Relaxed structures from a DFT study of an adlayer of AlF on Al/Ni-terminated NiAl(110)

They can include metastable forms and reference structures, such as a clean host or a free molecule. Learned potentials proposed many of the starting structures, and made any amorphous part.

A slab (Al41F9Ni32), relaxed in rev-vdW-DF2 with the first 32 atoms held:
82
Lattice="9.9787 0 0 -3.3262 9.408 0 0 0 22.5" pbc="T T F"
Ni 0 0 6
Al 2.495 0 6
Ni 4.989 0 6
Al 7.484 0 6
Al -0.832 2.352 6
Ni 1.663 2.352 6
Al 4.158 2.352 6
Ni 6.652 2.352 6
Ni -1.663 4.704 6
Al 0.832 4.704 6
Ni 3.326 4.704 6
Al 5.821 4.704 6
Al -2.495 7.056 6
Ni 0 7.056 6
Al 2.495 7.056 6
Ni 4.989 7.056 6
Al 0.832 1.176 8.037
Ni 3.326 1.176 8.037
Al 5.821 1.176 8.037
Ni 8.316 1.176 8.037
Ni 0 3.528 8.037
Al 2.495 3.528 8.037
Ni 4.989 3.528 8.037
Al 7.484 3.528 8.037
Al -0.832 5.88 8.037
Ni 1.663 5.88 8.037
Al 4.158 5.88 8.037
Ni 6.653 5.88 8.037
Ni -1.663 8.232 8.037
Al 0.832 8.232 8.037
Ni 3.326 8.232 8.037
Al 5.821 8.232 8.037
Al 4.163 2.342 10.047
Al -0.81 2.354 10.049
Ni -1.625 4.715 9.973
Al 2.477 7.02 10.049
Ni -0.011 7.054 10.041
Al 7.488 0.013 10.087
Ni 1.673 2.33 10.113
Ni 6.644 2.349 10.079
Al 0.856 4.686 10.06
Ni 3.353 4.696 10.096
Al 5.835 4.738 10.063
Ni 4.975 7.079 10.053
Al 7.455 7.055 10.126
Al -0.845 9.387 10.074
Ni 1.669 9.394 10.109
Ni 6.648 9.399 10.127
Al 7.493 3.632 11.943
Al -0.857 5.883 11.983
Ni 3.23 8.179 12.013
Ni 3.37 1.144 12.082
Al 0.809 1.2 12.148
Ni 8.34 1.3 12.136
Al 2.484 3.538 12.107
Ni 5.045 3.49 12.084
Al 4.224 5.832 12.082
Al 0.828 8.178 12.126
Al 5.827 8.263 12.146
Al 5.871 1.151 12.179
Ni -0.032 3.57 12.187
Ni 1.617 5.834 12.178
Ni -1.638 8.233 12.244
Ni 6.743 6.026 12.632
Al 2.534 0.184 14.031
Al 4.085 2.424 13.975
Al 4.284 9.299 14.022
Al 6.023 4.345 14.127
Al 2.788 6.811 14.103
Al 8.827 2.515 14.19
Al 0.621 4.837 14.2
Al -1.835 7.05 14.372
Al 5.351 6.959 14.516
F 7.457 3.505 14.969
F -0.714 5.813 15.07
F 3.109 1.484 15.235
F 0.126 3.367 15.238
F 8.396 1.11 15.282
F 4.888 3.412 15.291
F 1.842 5.661 15.294
F -0.887 8.382 15.351
F 6.855 7.212 15.65

A slab (Al42F10Ni32), relaxed in rev-vdW-DF2 with the first 32 atoms held:
84
Lattice="9.9787 0 0 -3.3262 9.408 0 0 0 22.5" pbc="T T F"
Ni 0 0 6
Al 2.495 0 6
Ni 4.989 0 6
Al 7.484 0 6
Al -0.832 2.352 6
Ni 1.663 2.352 6
Al 4.158 2.352 6
Ni 6.652 2.352 6
Ni -1.663 4.704 6
Al 0.832 4.704 6
Ni 3.326 4.704 6
Al 5.821 4.704 6
Al -2.495 7.056 6
Ni 0 7.056 6
Al 2.495 7.056 6
Ni 4.989 7.056 6
Al 0.832 1.176 8.037
Ni 3.326 1.176 8.037
Al 5.821 1.176 8.037
Ni 8.316 1.176 8.037
Ni 0 3.528 8.037
Al 2.495 3.528 8.037
Ni 4.989 3.528 8.037
Al 7.484 3.528 8.037
Al -0.832 5.88 8.037
Ni 1.663 5.88 8.037
Al 4.158 5.88 8.037
Ni 6.653 5.88 8.037
Ni -1.663 8.232 8.037
Al 0.832 8.232 8.037
Ni 3.326 8.232 8.037
Al 5.821 8.232 8.037
Ni 0.022 0.03 10.041
Al 7.5 0.028 10.041
Ni 1.641 2.399 10.022
Ni -1.641 4.734 10.041
Al 5.837 4.732 10.041
Ni -0.022 7.103 10.022
Al 2.513 0.021 10.137
Al 4.131 2.296 10.072
Ni 6.622 2.349 10.105
Al 9.133 2.387 10.06
Al 0.849 4.725 10.137
Ni 3.331 4.65 10.087
Al 2.468 7 10.072
Ni 4.959 7.053 10.105
Al 7.469 7.091 10.06
Ni 1.667 9.354 10.087
Al 0.85 1.191 11.986
Ni 5.046 3.506 11.968
Al -0.813 5.894 11.986
Ni 3.382 8.21 11.969
Al 5.728 1.176 12.102
Ni 8.333 1.262 12.139
Al 2.486 3.405 12.134
Al 7.482 3.585 12.093
Al 4.065 5.88 12.102
Ni 6.67 5.966 12.139
Al 0.823 8.108 12.134
Al 5.819 8.289 12.093
Ni -0.051 3.514 12.239
Ni -1.714 8.218 12.239
Ni 3.267 0.938 12.709
Ni 1.604 5.643 12.709
Al 7.287 0.082 13.925
Al 5.623 4.786 13.926
Al 4.183 2.645 14.146
Al 2.519 7.35 14.146
Al 9.205 2.018 14.2
Al 7.541 6.722 14.2
Al 1.727 0.04 14.365
Al 0.064 4.744 14.365
Al 4.511 0.032 14.701
Al 2.849 4.737 14.7
F 0.688 1.339 15.099
F -0.975 6.042 15.099
F 8.132 0.934 15.304
F -0.96 3.449 15.271
F 6.469 5.638 15.304
F -2.624 8.153 15.271
F 4.849 1.632 15.569
F 3.185 6.337 15.57
F 1.293 4.525 15.693
F -0.371 9.229 15.693

A slab (Al42F10Ni32), relaxed in rev-vdW-DF2 with the first 32 atoms held:
84
Lattice="9.9787 0 0 -3.3262 9.408 0 0 0 22.5" pbc="T T F"
Ni 0 0 6
Al 2.495 0 6
Ni 4.989 0 6
Al 7.484 0 6
Al -0.832 2.352 6
Ni 1.663 2.352 6
Al 4.158 2.352 6
Ni 6.652 2.352 6
Ni -1.663 4.704 6
Al 0.832 4.704 6
Ni 3.326 4.704 6
Al 5.821 4.704 6
Al -2.495 7.056 6
Ni 0 7.056 6
Al 2.495 7.056 6
Ni 4.989 7.056 6
Al 0.832 1.176 8.037
Ni 3.326 1.176 8.037
Al 5.821 1.176 8.037
Ni 8.316 1.176 8.037
Ni 0 3.528 8.037
Al 2.495 3.528 8.037
Ni 4.989 3.528 8.037
Al 7.484 3.528 8.037
Al -0.832 5.88 8.037
Ni 1.663 5.88 8.037
Al 4.158 5.88 8.037
Ni 6.653 5.88 8.037
Ni -1.663 8.232 8.037
Al 0.832 8.232 8.037
Ni 3.326 8.232 8.037
Al 5.821 8.232 8.037
Ni 0.073 0.003 10.02
Ni 1.591 2.349 10.02
Al 0.806 4.688 10.047
Al -2.469 7.072 10.047
Al 2.537 0.02 10.136
Al 7.532 0.039 10.077
Al 4.11 2.313 10.077
Al 9.104 2.332 10.136
Ni 6.614 2.371 10.056
Ni 3.298 4.693 10.091
Al 5.803 4.72 10.072
Ni 8.272 4.663 10.051
Al 2.512 7.04 10.072
Ni 0.044 7.096 10.051
Ni 5.018 7.067 10.091
Ni 1.702 9.389 10.056
Al -0.831 5.88 11.937
Al 5.821 1.176 12.025
Ni 4.848 3.556 12.021
Ni 3.467 8.204 12.021
Al 0.832 1.176 12.053
Al 2.439 3.446 12.063
Al 7.501 3.556 12.127
Ni 1.593 5.81 12.116
Al 4.158 5.88 12.15
Ni 6.723 5.95 12.117
Al 0.815 8.204 12.126
Al 5.876 8.314 12.062
Ni 0.02 3.522 12.222
Ni -1.683 8.238 12.222
Ni 3.335 1.06 12.645
Ni 8.306 1.291 12.645
Al 5.919 4.638 13.962
Al 2.396 7.122 13.962
Al 4.077 2.734 14.197
Al 0.654 5.008 14.191
Al -2.316 6.751 14.191
Al 4.238 9.025 14.197
Al 2.013 0.051 14.414
Al -0.35 2.3 14.413
Al 4.872 0.151 14.537
Al 6.769 2.2 14.537
F -0.831 5.88 14.853
F 0.832 1.176 15.216
F 6.513 5.787 15.27
F 1.805 5.97 15.27
F 0.406 3.683 15.358
F -2.07 8.076 15.358
F 3.164 3.319 15.493
F 5.151 8.439 15.492
F 3.379 0.003 15.652
F 8.263 2.346 15.652

A slab (Al42F10Ni32), relaxed in rev-vdW-DF2 with the first 32 atoms held:
84
Lattice="9.9787 0 0 -3.3262 9.408 0 0 0 22.5" pbc="T T F"
Ni 0 0 6
Al 2.495 0 6
Ni 4.989 0 6
Al 7.484 0 6
Al -0.832 2.352 6
Ni 1.663 2.352 6
Al 4.158 2.352 6
Ni 6.652 2.352 6
Ni -1.663 4.704 6
Al 0.832 4.704 6
Ni 3.326 4.704 6
Al 5.821 4.704 6
Al -2.495 7.056 6
Ni 0 7.056 6
Al 2.495 7.056 6
Ni 4.989 7.056 6
Al 0.832 1.176 8.037
Ni 3.326 1.176 8.037
Al 5.821 1.176 8.037
Ni 8.316 1.176 8.037
Ni 0 3.528 8.037
Al 2.495 3.528 8.037
Ni 4.989 3.528 8.037
Al 7.484 3.528 8.037
Al -0.832 5.88 8.037
Ni 1.663 5.88 8.037
Al 4.158 5.88 8.037
Ni 6.653 5.88 8.037
Ni -1.663 8.232 8.037
Al 0.832 8.232 8.037
Ni 3.326 8.232 8.037
Al 5.821 8.232 8.037
Ni 0.015 0.01 10.041
Al 7.499 0.031 10.044
Ni 1.633 2.368 9.999
Ni -1.646 4.741 10.027
Al 5.835 4.745 10.031
Ni -0.011 7.097 10.037
Al 2.516 0.009 10.146
Al 4.128 2.305 10.058
Ni 6.625 2.356 10.057
Al 9.132 2.378 10.065
Al 0.853 4.708 10.141
Ni 3.329 4.66 10.123
Al 2.481 7.017 10.112
Ni 4.965 7.069 10.108
Al 7.473 7.083 10.069
Ni 1.663 9.351 10.073
Al 0.835 1.165 11.987
Al 5.726 1.225 12.037
Ni 5.017 3.57 11.966
Al 7.481 3.561 12.046
Al -0.804 5.865 11.992
Al 2.506 3.331 12.114
Al 4.081 5.903 12.123
Ni 3.439 8.311 12.053
Al 5.825 8.278 12.119
Ni 8.314 1.247 12.169
Ni -0.054 3.466 12.249
Ni 6.688 5.918 12.165
Al 0.834 8.095 12.159
Ni -1.728 8.191 12.254
Ni 3.225 0.918 12.643
Ni 1.605 5.523 12.655
Al 5.769 4.727 14.012
Al 7.107 0.226 14.051
Al 2.524 7.249 14.059
Al 9.224 2.018 14.218
Al 4.375 2.525 14.157
Al 7.575 6.794 14.209
Al 1.773 0.092 14.381
Al 0.09 4.752 14.366
Al 2.895 4.633 14.634
Al 1.213 9.378 14.599
F 0.734 1.387 15.109
F 5.992 3.268 15.051
F -0.966 6.043 15.105
F 8.187 0.934 15.333
F -0.932 3.464 15.267
F 6.397 5.863 15.296
F -2.545 8.222 15.299
F 3.232 6.277 15.477
F 1.35 4.469 15.657
F -0.296 9.266 15.689

A slab (Al42F10Ni32), relaxed in rev-vdW-DF2 with the first 32 atoms held:
84
Lattice="9.9787 0 0 -3.3262 9.408 0 0 0 22.5" pbc="T T F"
Ni 0 0 6
Al 2.495 0 6
Ni 4.989 0 6
Al 7.484 0 6
Al -0.832 2.352 6
Ni 1.663 2.352 6
Al 4.158 2.352 6
Ni 6.652 2.352 6
Ni -1.663 4.704 6
Al 0.832 4.704 6
Ni 3.326 4.704 6
Al 5.821 4.704 6
Al -2.495 7.056 6
Ni 0 7.056 6
Al 2.495 7.056 6
Ni 4.989 7.056 6
Al 0.832 1.176 8.037
Ni 3.326 1.176 8.037
Al 5.821 1.176 8.037
Ni 8.316 1.176 8.037
Ni 0 3.528 8.037
Al 2.495 3.528 8.037
Ni 4.989 3.528 8.037
Al 7.484 3.528 8.037
Al -0.832 5.88 8.037
Ni 1.663 5.88 8.037
Al 4.158 5.88 8.037
Ni 6.653 5.88 8.037
Ni -1.663 8.232 8.037
Al 0.832 8.232 8.037
Ni 3.326 8.232 8.037
Al 5.821 8.232 8.037
Ni 1.587 2.324 10.004
Al 4.117 2.297 10.042
Al 0.825 4.71 10.02
Ni 1.704 9.371 10.032
Ni 0.062 0.007 10.053
Al 7.534 0.038 10.074
Al 9.097 2.327 10.131
Ni 6.618 2.367 10.079
Ni 3.323 4.696 10.066
Al 5.819 4.72 10.081
Ni 8.285 4.676 10.062
Al 2.512 7.029 10.067
Al -2.463 7.078 10.057
Ni 0.05 7.111 10.059
Ni 5.022 7.069 10.106
Al 2.529 0.021 10.165
Al 5.797 1.149 12.02
Al 2.438 3.435 11.968
Ni 4.846 3.486 11.976
Ni 0.037 3.582 12.036
Al -0.784 5.891 11.962
Ni 3.454 8.197 11.981
Al 0.794 1.198 12.122
Ni 1.628 5.792 12.145
Al 4.155 5.86 12.146
Ni 6.745 5.96 12.131
Al 0.835 8.222 12.144
Al 5.87 8.3 12.095
Al 7.498 3.575 12.16
Ni -1.674 8.226 12.251
Ni 3.274 1.078 12.687
Ni 8.328 1.322 12.652
Al 5.797 4.705 13.945
Al 2.385 7.105 14.01
Al 3.897 2.839 14.182
Al -2.211 6.598 14.207
Al 4.079 9.071 14.167
Al 0.88 4.693 14.275
Al -1.296 9.349 14.428
Al 4.797 0.257 14.527
Al 6.59 2.284 14.49
Al 9.33 1.717 14.786
F -0.765 5.679 14.781
F 2.522 3.708 14.954
F 0.073 3.368 15.213
F 6.528 5.75 15.292
F 1.685 6.021 15.327
F 0.938 1.052 15.38
F -2.041 7.937 15.376
F 5.312 9.355 15.454
F 0.073 9.27 15.678
F 7.904 2.323 15.807

A slab (Al43F11Ni32), relaxed in rev-vdW-DF2 with the first 32 atoms held:
86
Lattice="9.9787 0 0 -3.3262 9.408 0 0 0 22.5" pbc="T T F"
Ni 0 0 6
Al 2.495 0 6
Ni 4.989 0 6
Al 7.484 0 6
Al -0.832 2.352 6
Ni 1.663 2.352 6
Al 4.158 2.352 6
Ni 6.652 2.352 6
Ni -1.663 4.704 6
Al 0.832 4.704 6
Ni 3.326 4.704 6
Al 5.821 4.704 6
Al -2.495 7.056 6
Ni 0 7.056 6
Al 2.495 7.056 6
Ni 4.989 7.056 6
Al 0.832 1.176 8.037
Ni 3.326 1.176 8.037
Al 5.821 1.176 8.037
Ni 8.316 1.176 8.037
Ni 0 3.528 8.037
Al 2.495 3.528 8.037
Ni 4.989 3.528 8.037
Al 7.484 3.528 8.037
Al -0.832 5.88 8.037
Ni 1.663 5.88 8.037
Al 4.158 5.88 8.037
Ni 6.653 5.88 8.037
Ni -1.663 8.232 8.037
Al 0.832 8.232 8.037
Ni 3.326 8.232 8.037
Al 5.821 8.232 8.037
Ni 0.059 0.008 10.021
Al 7.521 0.037 10.038
Ni 1.64 2.385 10.021
Ni -1.627 4.755 9.979
Ni -0.01 7.082 10.039
Ni 1.641 9.316 10.025
Al 2.518 0.014 10.134
Al 4.14 2.32 10.101
Ni 6.622 2.355 10.096
Al 9.132 2.361 10.088
Al 0.85 4.72 10.137
Ni 3.33 4.663 10.072
Al 5.811 4.713 10.078
Al 2.485 7.009 10.11
Ni 4.963 7.042 10.13
Al 7.467 7.074 10.061
Al 5.687 1.045 11.963
Al 0.856 1.175 12.001
Al 7.558 3.712 11.963
Al -0.832 5.894 11.999
Ni 3.474 8.279 12.016
Al 2.473 3.437 12.085
Al 4.048 5.858 12.141
Al 5.84 8.333 12.078
Ni 5.155 3.442 12.184
Ni -0.009 3.484 12.24
Ni 6.613 5.971 12.162
Al 0.806 8.096 12.155
Ni -1.728 8.203 12.231
Ni 8.234 1.374 12.342
Ni 3.304 0.956 12.612
Ni 1.531 5.627 12.699
Al 6.597 2.421 13.972
Al 2.501 7.34 14.04
Al 4.033 9.395 14.121
Al 3.833 2.692 14.175
Al 5.492 4.902 14.164
Al 7.503 6.799 14.201
Al -0.468 1.746 14.302
Al -0.008 4.629 14.369
Al -1.3 9.367 14.353
Al 4.78 0.251 14.672
Al 2.763 4.866 14.748
F -1.19 5.798 15.087
F 1.073 1.292 15.18
F 6.569 3.707 15.234
F -0.759 3.18 15.329
F 6.15 6.189 15.295
F -2.303 8.172 15.335
F 8.667 0.415 15.352
F 2.983 6.485 15.622
F -0.014 9.025 15.607
F 4.478 1.817 15.686
F 1.21 4.625 15.723

A slab (Al43F11Ni32), relaxed in rev-vdW-DF2 with the first 32 atoms held:
86
Lattice="9.9787 0 0 -3.3262 9.408 0 0 0 22.5" pbc="T T F"
Ni 0 0 6
Al 2.495 0 6
Ni 4.989 0 6
Al 7.484 0 6
Al -0.832 2.352 6
Ni 1.663 2.352 6
Al 4.158 2.352 6
Ni 6.652 2.352 6
Ni -1.663 4.704 6
Al 0.832 4.704 6
Ni 3.326 4.704 6
Al 5.821 4.704 6
Al -2.495 7.056 6
Ni 0 7.056 6
Al 2.495 7.056 6
Ni 4.989 7.056 6
Al 0.832 1.176 8.037
Ni 3.326 1.176 8.037
Al 5.821 1.176 8.037
Ni 8.316 1.176 8.037
Ni 0 3.528 8.037
Al 2.495 3.528 8.037
Ni 4.989 3.528 8.037
Al 7.484 3.528 8.037
Al -0.832 5.88 8.037
Ni 1.663 5.88 8.037
Al 4.158 5.88 8.037
Ni 6.653 5.88 8.037
Ni -1.663 8.232 8.037
Al 0.832 8.232 8.037
Ni 3.326 8.232 8.037
Al 5.821 8.232 8.037
Ni 1.65 2.395 10.017
Ni -1.622 4.737 9.987
Ni -0.016 7.089 10.017
Ni 1.657 9.324 10.027
Ni -3.276 9.406 10.006
Al 2.52 0.017 10.127
Al 7.514 0.025 10.054
Al 4.151 2.325 10.105
Ni 6.631 2.339 10.116
Al 9.135 2.354 10.084
Al 0.858 4.728 10.117
Ni 3.34 4.673 10.075
Al 5.824 4.706 10.083
Al 2.483 7.009 10.118
Ni 4.96 7.032 10.123
Al 7.465 7.067 10.061
Al 5.644 1.041 12.011
Al 0.856 1.166 11.961
Al 7.589 3.691 11.997
Al -0.823 5.904 11.979
Ni 3.437 8.269 12.048
Al 2.495 3.44 12.082
Al 0.778 8.11 12.125
Al 5.82 8.315 12.072
Ni 5.215 3.448 12.185
Ni 0.028 3.516 12.202
Al 4.085 5.873 12.156
Ni 6.634 5.963 12.175
Ni -1.751 8.201 12.226
Ni 8.212 1.305 12.346
Ni 3.242 0.924 12.637
Ni 1.583 5.667 12.64
Al 6.637 2.338 14.037
Al -0.449 2.054 14.099
Al 3.875 2.67 14.133
Al 2.397 7.365 14.063
Al 5.551 4.86 14.176
Al 7.516 6.812 14.216
Al 4.088 9.328 14.181
Al 0.086 4.742 14.341
Al 1.923 0.023 14.388
Al 4.739 0.238 14.713
Al 2.857 4.888 14.696
F 0.819 1.278 15.149
F -1.093 5.902 15.065
F -0.745 3.336 15.311
F 6.574 3.655 15.26
F 6.229 6.12 15.311
F -2.311 8.175 15.342
F 5.09 8.97 15.499
F 3.036 6.505 15.57
F 4.493 1.853 15.682
F 1.311 4.636 15.681
F -0.116 9.158 15.651

A slab (Al43F11Ni32), relaxed in rev-vdW-DF2 with the first 32 atoms held:
86
Lattice="9.9787 0 0 -3.3262 9.408 0 0 0 22.5" pbc="T T F"
Ni 0 0 6
Al 2.495 0 6
Ni 4.989 0 6
Al 7.484 0 6
Al -0.832 2.352 6
Ni 1.663 2.352 6
Al 4.158 2.352 6
Ni 6.652 2.352 6
Ni -1.663 4.704 6
Al 0.832 4.704 6
Ni 3.326 4.704 6
Al 5.821 4.704 6
Al -2.495 7.056 6
Ni 0 7.056 6
Al 2.495 7.056 6
Ni 4.989 7.056 6
Al 0.832 1.176 8.037
Ni 3.326 1.176 8.037
Al 5.821 1.176 8.037
Ni 8.316 1.176 8.037
Ni 0 3.528 8.037
Al 2.495 3.528 8.037
Ni 4.989 3.528 8.037
Al 7.484 3.528 8.037
Al -0.832 5.88 8.037
Ni 1.663 5.88 8.037
Al 4.158 5.88 8.037
Ni 6.653 5.88 8.037
Ni -1.663 8.232 8.037
Al 0.832 8.232 8.037
Ni 3.326 8.232 8.037
Al 5.821 8.232 8.037
Ni -0.016 7.046 9.919
Ni 4.99 0.009 10.036
Ni 1.728 2.39 10.046
Ni 3.319 4.703 10.027
Ni 0.009 0.008 10.097
Al 2.474 0.005 10.093
Al -0.804 2.376 10.068
Al 4.193 2.379 10.124
Ni 6.669 2.35 10.067
Ni -1.666 4.717 10.077
Al 0.848 4.715 10.114
Al 5.825 4.682 10.133
Al 2.475 7.023 10.077
Ni 4.957 6.99 10.051
Al 7.47 7.076 10.114
Al 4.155 9.384 10.064
Al 0.777 8.172 11.894
Al -0.766 5.971 11.957
Al 5.718 8.179 12.034
Al 5.816 1.132 12.061
Ni 8.429 1.124 12.058
Al 0.887 1.283 12.064
Al 7.489 3.536 12.085
Al 2.533 3.566 12.116
Al 4.121 5.816 12.076
Ni 3.249 8.143 12.126
Ni 3.333 1.188 12.174
Ni 0.025 3.577 12.214
Ni 6.685 5.943 12.267
Ni -1.858 8.4 12.542
Ni 5.076 3.372 12.613
Ni 1.729 5.851 12.76
Al 7.324 0.065 13.98
Al 9.069 2.341 14.076
Al -0.277 9.082 14.129
Al 5.747 5.006 14.175
Al -2.096 6.713 14.171
Al 0.161 4.777 14.261
Al 1.93 7.829 14.268
Al 3.812 2.267 14.358
Al -3.198 9.086 14.476
Al 6.565 2.484 14.666
Al 2.716 5.303 14.942
F 5.147 8.748 15.21
F 2.813 1.023 15.338
F 0.156 1.281 15.259
F -1.058 5.734 15.251
F 4.482 5.688 15.271
F 3.169 3.591 15.393
F 5.111 1.972 15.636
F 6.498 4.125 15.585
F -2.637 7.753 15.622
F 1.146 4.731 15.781
F 2.446 6.912 15.794

A slab (Al43F11Ni32), relaxed in rev-vdW-DF2 with the first 32 atoms held:
86
Lattice="9.9787 0 0 -3.3262 9.408 0 0 0 22.5" pbc="T T F"
Ni 0 0 6
Al 2.495 0 6
Ni 4.989 0 6
Al 7.484 0 6
Al -0.832 2.352 6
Ni 1.663 2.352 6
Al 4.158 2.352 6
Ni 6.652 2.352 6
Ni -1.663 4.704 6
Al 0.832 4.704 6
Ni 3.326 4.704 6
Al 5.821 4.704 6
Al -2.495 7.056 6
Ni 0 7.056 6
Al 2.495 7.056 6
Ni 4.989 7.056 6
Al 0.832 1.176 8.037
Ni 3.326 1.176 8.037
Al 5.821 1.176 8.037
Ni 8.316 1.176 8.037
Ni 0 3.528 8.037
Al 2.495 3.528 8.037
Ni 4.989 3.528 8.037
Al 7.484 3.528 8.037
Al -0.832 5.88 8.037
Ni 1.663 5.88 8.037
Al 4.158 5.88 8.037
Ni 6.653 5.88 8.037
Ni -1.663 8.232 8.037
Al 0.832 8.232 8.037
Ni 3.326 8.232 8.037
Al 5.821 8.232 8.037
Ni -0.025 7.06 9.938
Al -0.778 2.432 10.014
Ni 3.33 4.684 10.037
Al 4.118 9.345 10.021
Ni 1.616 9.39 10.031
Ni -0.002 0.014 10.069
Al 2.46 0.004 10.104
Ni 1.705 2.383 10.088
Al 4.18 2.366 10.121
Ni 6.669 2.352 10.082
Al 0.853 4.729 10.118
Al 5.817 4.69 10.119
Ni -1.662 4.761 10.081
Al 2.468 7.012 10.074
Ni 4.964 7.009 10.113
Al 7.464 7.091 10.112
Ni 8.329 1.211 11.781
Al -0.748 5.967 11.996
Al 0.8 8.163 11.967
Al 5.799 1.084 12.051
Al 0.844 1.267 12.115
Al 2.483 3.578 12.13
Al 7.508 3.573 12.074
Al 4.072 5.833 12.082
Ni 3.226 8.163 12.113
Al 5.744 8.216 12.103
Ni 3.308 1.174 12.156
Ni -0.02 3.618 12.249
Ni 6.68 5.935 12.206
Ni -1.761 8.344 12.432
Ni 5.038 3.362 12.524
Ni 1.704 5.857 12.89
Al 7.561 0.024 13.913
Al 9.107 2.132 14.025
Al 5.719 4.999 14.105
Al -2.217 6.777 14.149
Al -0.351 9.065 14.19
Al 3.735 2.261 14.302
Al 6.476 2.464 14.4
Al 0.096 4.706 14.434
Al -3.203 9.213 14.381
Al 1.898 7.822 14.487
Al 2.729 5.274 15.007
F -1.1 5.85 15.226
F 2.731 1.091 15.335
F 4.515 5.695 15.265
F 3.206 8.909 15.291
F 5.136 1.833 15.437
F -0.677 3.293 15.393
F 3.258 3.582 15.432
F 6.529 4.014 15.432
F 6.973 7.717 15.524
F 1.2 4.703 15.858
F 2.386 6.783 15.951

A slab (Al44F12Ni32), relaxed in rev-vdW-DF2 with the first 32 atoms held:
88
Lattice="9.9787 0 0 -3.3262 9.408 0 0 0 22.5" pbc="T T F"
Ni 0 0 6
Al 2.495 0 6
Ni 4.989 0 6
Al 7.484 0 6
Al -0.832 2.352 6
Ni 1.663 2.352 6
Al 4.158 2.352 6
Ni 6.652 2.352 6
Ni -1.663 4.704 6
Al 0.832 4.704 6
Ni 3.326 4.704 6
Al 5.821 4.704 6
Al -2.495 7.056 6
Ni 0 7.056 6
Al 2.495 7.056 6
Ni 4.989 7.056 6
Al 0.832 1.176 8.037
Ni 3.326 1.176 8.037
Al 5.821 1.176 8.037
Ni 8.316 1.176 8.037
Ni 0 3.528 8.037
Al 2.495 3.528 8.037
Ni 4.989 3.528 8.037
Al 7.484 3.528 8.037
Al -0.832 5.88 8.037
Ni 1.663 5.88 8.037
Al 4.158 5.88 8.037
Ni 6.653 5.88 8.037
Ni -1.663 8.232 8.037
Al 0.832 8.232 8.037
Ni 3.326 8.232 8.037
Al 5.821 8.232 8.037
Al 2.479 0.011 10.026
Ni 9.948 0.022 10.046
Ni 1.632 2.374 10.047
Al 4.142 2.363 10.026
Ni 3.295 4.726 10.046
Al 5.805 4.715 10.026
Ni 4.959 7.078 10.047
Al 7.469 7.067 10.026
Ni 4.97 0.014 10.053
Al 7.465 0.014 10.139
Ni 6.633 2.366 10.053
Al 9.128 2.366 10.139
Al 0.812 4.718 10.139
Ni 8.296 4.718 10.053
Ni -0.02 7.07 10.053
Al 2.476 7.07 10.139
Ni 3.262 1.222 11.997
Ni 4.925 3.573 11.997
Ni 6.588 5.926 11.997
Ni -1.727 8.277 11.997
Al 5.887 1.129 12.071
Al 0.759 1.227 12.082
Al 7.55 3.482 12.071
Al 2.422 3.579 12.082
Al -0.766 5.833 12.071
Al 4.085 5.931 12.082
Al 0.898 8.185 12.071
Al 5.749 8.284 12.082
Ni 8.346 1.155 12.904
Ni 0.031 3.507 12.904
Ni 1.694 5.858 12.904
Ni 3.357 8.211 12.904
Al 4.212 2.314 13.948
Al 5.875 4.666 13.948
Al -2.441 7.018 13.948
Al -0.778 9.37 13.948
Al 6.819 2.235 14.543
Al -1.497 4.587 14.543
Al 0.167 6.938 14.543
Al 1.829 9.29 14.543
Al -0.128 1.856 14.831
Al 1.537 4.206 14.829
Al 3.198 6.559 14.831
Al 4.861 8.911 14.831
F 1.392 0.781 15.066
F 3.056 3.131 15.067
F 4.718 5.484 15.066
F 6.381 7.837 15.066
F 6.536 0.671 15.716
F 8.199 3.024 15.716
F -0.119 5.377 15.716
F 1.546 7.727 15.716
F 9.065 0.647 15.99
F 0.75 2.999 15.989
F 2.412 5.35 15.989
F 4.076 7.702 15.989

A slab (Al44F12Ni32), relaxed in rev-vdW-DF2 with the first 32 atoms held:
88
Lattice="9.9787 0 0 -3.3262 9.408 0 0 0 22.5" pbc="T T F"
Ni 0 0 6
Al 2.495 0 6
Ni 4.989 0 6
Al 7.484 0 6
Al -0.832 2.352 6
Ni 1.663 2.352 6
Al 4.158 2.352 6
Ni 6.652 2.352 6
Ni -1.663 4.704 6
Al 0.832 4.704 6
Ni 3.326 4.704 6
Al 5.821 4.704 6
Al -2.495 7.056 6
Ni 0 7.056 6
Al 2.495 7.056 6
Ni 4.989 7.056 6
Al 0.832 1.176 8.037
Ni 3.326 1.176 8.037
Al 5.821 1.176 8.037
Ni 8.316 1.176 8.037
Ni 0 3.528 8.037
Al 2.495 3.528 8.037
Ni 4.989 3.528 8.037
Al 7.484 3.528 8.037
Al -0.832 5.88 8.037
Ni 1.663 5.88 8.037
Al 4.158 5.88 8.037
Ni 6.653 5.88 8.037
Ni -1.663 8.232 8.037
Al 0.832 8.232 8.037
Ni 3.326 8.232 8.037
Al 5.821 8.232 8.037
Al 2.479 0.011 10.025
Ni 9.95 0.021 10.046
Ni 1.633 2.373 10.047
Al 4.142 2.363 10.026
Ni 3.297 4.725 10.046
Al 5.806 4.715 10.026
Ni 4.96 7.077 10.046
Al 7.47 7.066 10.026
Ni 4.97 0.014 10.052
Al 7.466 0.013 10.14
Ni 6.633 2.365 10.053
Al 9.129 2.365 10.138
Al 0.813 4.717 10.137
Ni 8.297 4.717 10.053
Ni -0.018 7.069 10.053
Al 2.477 7.069 10.139
Ni 3.262 1.22 11.995
Ni 4.926 3.572 11.995
Ni 6.591 5.923 11.995
Ni -1.725 8.276 11.996
Al 5.886 1.13 12.071
Al 0.759 1.225 12.083
Al 7.552 3.479 12.071
Al 2.423 3.579 12.082
Al -0.763 5.832 12.071
Al 4.088 5.931 12.082
Al 0.899 8.187 12.07
Al 5.752 8.28 12.08
Ni 8.345 1.148 12.903
Ni 0.033 3.503 12.906
Ni 1.698 5.86 12.902
Ni 3.361 8.21 12.903
Al 4.213 2.312 13.946
Al 5.878 4.664 13.947
Al -2.438 7.016 13.946
Al -0.774 9.371 13.947
Al 6.822 2.235 14.544
Al -1.493 4.586 14.542
Al 0.17 6.938 14.541
Al 1.832 9.29 14.543
Al -0.124 1.856 14.831
Al 1.536 4.205 14.831
Al 3.202 6.556 14.829
Al 4.867 8.909 14.829
F 1.393 0.776 15.065
F 3.057 3.131 15.063
F 4.723 5.484 15.066
F 6.385 7.833 15.066
F 6.533 0.674 15.716
F 8.2 3.021 15.715
F -0.114 5.373 15.715
F 1.545 7.726 15.714
F 9.066 0.646 15.989
F 0.754 2.995 15.993
F 2.416 5.349 15.989
F 4.077 7.703 15.988
